Relaxed structures: V2W7

Films of V2W7 with (10-10) faces were cut to different thicknesses. Each has the bulk's composition, and bare surfaces. Indices refer to the conventional cell of the ordered crystal (P-3m1). On the cubic axes of the simpler crystal in which V and W aren't told apart, (10-10) is of the type {211}. The in-plane lattice was held at the bulk's, and all atoms relaxed.

The (10-10) surface of V2W7 (P-3m1), 3.8 Å film, relaxed in r2SCAN:
9
Lattice="4.417 0 0 0 8.1453 0 0 0 15.5374" pbc="T T F"
W 0 4.423 6.64
V 0 1.73 6.682
W 0 7.123 6.698
W 2.209 0 7.769
W 2.209 2.709 7.782
W 2.209 5.436 7.755
W 0 1.022 8.84
W 0 3.723 8.897
V 0 6.416 8.856

The (10-10) surface of V2W7 (P-3m1), 3.8 Å film, relaxed in PBEsol:
9
Lattice="4.3946 0 0 0 8.1032 0 0 0 15.5374" pbc="T T F"
W 0 4.405 6.641
V 0 1.73 6.695
W 0 7.092 6.694
W 2.197 0 7.769
W 2.197 2.694 7.785
W 2.197 5.409 7.753
W 0 1.011 8.844
V 0 6.373 8.842
W 0 3.698 8.896

The (10-10) surface of V2W7 (P-3m1), 7.6 Å film, relaxed in r2SCAN:
18
Lattice="4.417 0 0 0 8.1453 0 0 0 19.3435" pbc="T T F"
W 0 4.422 6.618
V 0 1.713 6.667
W 0 7.113 6.675
W 2.209 2.711 7.729
W 2.209 5.433 7.731
W 2.209 0.002 7.759
W 0 0.926 9.041
W 0 3.628 9.026
V 0 6.356 9.01
V 2.209 1.789 10.334
W 2.209 4.517 10.317
W 2.209 7.22 10.303
W 0 2.713 11.613
W 0 5.434 11.615
W 0 8.144 11.584
W 2.209 1.033 12.669
W 2.209 3.723 12.726
V 2.209 6.432 12.677

The (10-10) surface of V2W7 (P-3m1), 7.6 Å film, relaxed in PBEsol:
18
Lattice="4.3946 0 0 0 8.1032 0 0 0 19.3435" pbc="T T F"
W 0 4.405 6.63
V 0 1.707 6.685
W 0 7.076 6.687
W 2.197 2.694 7.738
W 2.197 5.405 7.742
W 2.197 0.001 7.767
W 0 0.919 9.046
W 0 3.608 9.032
V 0 6.322 9.016
V 2.197 1.781 10.328
W 2.197 4.495 10.311
W 2.197 7.184 10.297
W 0 2.698 11.602
W 0 5.409 11.606
W 0 8.102 11.576
W 2.197 1.027 12.657
W 2.197 3.698 12.714
V 2.197 6.396 12.659

The (10-10) surface of V2W7 (P-3m1), 11.4 Å film, relaxed in r2SCAN:
27
Lattice="4.417 0 0 0 8.1453 0 0 0 23.1496" pbc="T T F"
W 0 4.451 6.608
V 0 1.736 6.651
W 0 7.146 6.661
W 2.209 2.711 7.735
W 2.209 5.431 7.731
W 2.209 0 7.755
W 0 0.931 9.021
W 0 3.638 9.01
V 0 6.371 8.998
V 2.209 1.819 10.302
W 2.209 4.545 10.292
W 2.209 7.248 10.294
W 0 0 11.575
W 0 2.707 11.577
W 0 5.439 11.572
V 2.209 6.326 12.848
W 2.209 0.898 12.855
W 2.209 3.6 12.858
W 0 4.508 14.14
W 0 7.214 14.128
V 0 1.775 14.152
W 2.209 0 15.395
W 2.209 2.714 15.418
W 2.209 5.434 15.414
W 0 1 16.489
W 0 3.695 16.542
V 0 6.409 16.498

The (10-10) surface of V2W7 (P-3m1), 11.4 Å film, relaxed in PBEsol:
27
Lattice="4.3946 0 0 0 8.1032 0 0 0 23.1496" pbc="T T F"
W 0 4.434 6.631
V 0 1.733 6.676
W 0 7.113 6.68
W 2.197 5.411 7.749
W 2.197 0.006 7.77
W 2.197 2.7 7.75
W 0 0.926 9.038
W 0 3.619 9.025
V 0 6.339 9.012
V 2.197 1.81 10.308
W 2.197 4.522 10.299
W 2.197 7.211 10.301
W 0 0 11.575
W 0 2.691 11.576
W 0 5.412 11.574
W 2.197 0.893 12.849
V 2.197 6.293 12.842
W 2.197 3.581 12.85
V 0 1.765 14.137
W 0 4.484 14.124
W 0 7.177 14.112
W 2.197 2.692 15.401
W 2.197 5.403 15.399
W 2.197 8.097 15.38
W 0 0.99 16.47
W 0 3.669 16.519
V 0 6.37 16.474

The (10-10) surface of V2W7 (P-3m1), 15.2 Å film, relaxed in r2SCAN:
36
Lattice="4.417 0 0 0 8.1453 0 0 0 26.9558" pbc="T T F"
V 0 1.727 6.644
W 0 4.436 6.6
W 0 7.13 6.656
W 2.209 2.709 7.726
W 2.209 5.428 7.72
W 2.209 8.143 7.745
W 0 0.93 9.008
W 0 3.634 9.002
V 0 6.365 8.985
V 2.209 1.821 10.285
W 2.209 4.546 10.283
W 2.209 7.248 10.282
W 0 0.002 11.567
W 0 2.71 11.574
W 0 5.445 11.572
W 2.209 0.907 12.84
W 2.209 3.61 12.843
V 2.209 6.345 12.842
V 0 1.801 14.114
W 0 4.535 14.113
W 0 7.238 14.116
W 2.209 2.7 15.384
W 2.209 5.436 15.382
W 2.209 8.143 15.389
W 0 0.897 16.674
W 0 3.599 16.673
V 0 6.324 16.671
W 2.209 7.215 17.948
V 2.209 1.78 17.971
W 2.209 4.512 17.953
W 0 0.002 19.211
W 0 2.717 19.236
W 0 5.436 19.229
W 2.209 1.015 20.299
V 2.209 6.418 20.312
W 2.209 3.709 20.356

The (10-10) surface of V2W7 (P-3m1), 15.2 Å film, relaxed in PBEsol:
36
Lattice="4.3946 0 0 0 8.1032 0 0 0 26.9558" pbc="T T F"
W 0 4.421 6.632
V 0 1.729 6.675
W 0 7.102 6.686
W 2.197 2.699 7.75
W 2.197 5.409 7.746
W 2.197 0.004 7.769
W 0 0.926 9.034
W 0 3.617 9.028
V 0 6.334 9.01
V 2.197 1.813 10.301
W 2.197 4.524 10.299
W 2.197 7.213 10.298
W 0 0.004 11.576
W 0 2.696 11.583
W 0 5.421 11.582
W 2.197 0.901 12.843
W 2.197 3.594 12.846
V 2.197 6.312 12.845
V 0 1.791 14.111
W 0 4.509 14.11
W 0 7.202 14.113
W 2.197 2.683 15.374
W 2.197 5.407 15.373
W 2.197 8.099 15.38
W 0 0.89 16.658
W 0 3.579 16.657
V 0 6.29 16.655
V 2.197 1.769 17.946
W 2.197 4.486 17.928
W 2.197 7.177 17.922
W 0 2.695 19.21
W 0 5.404 19.206
W 0 8.099 19.187
W 2.197 1.001 20.27
W 2.197 3.682 20.324
V 2.197 6.374 20.281
